Relaxed point defects in Ti3Nb2Ge3 (P21/m)

Each is one defect in a periodic cell, named by the atoms that it adds and removes. Nearby atoms may have rearranged, and its site needn't be the most stable one. Unless it was free, the lattice is the bulk crystal's, which may come from another functional.

One interstitial He atom (Ge6HeNb4Ti6), relaxed in r2SCAN with the lattice free:
17
Lattice="0.0004 5.2316 -0.0002 -3.7046 0.0006 6.7034 7.5907 -0.0008 -0.1097" pbc="T T T"
Ge 4.292 1.209 0.686
Ge -0.308 3.825 0.825
Ti 2.011 2.524 1.106
Ti 2.011 5.126 1.106
Nb 4.792 3.825 1.525
Nb -0.838 1.21 1.759
Ge 1.298 1.209 3.348
Ti 4.079 1.209 3.307
Ge 2.869 3.825 3.325
He -1.723 3.825 3.39
Ti 0.229 3.825 3.364
Nb -0.796 1.21 4.992
Nb -2.749 3.826 5.18
Ti 2.071 2.524 5.567
Ti 2.071 5.126 5.567
Ge -0.237 3.825 5.916
Ge -3.227 1.21 6.029
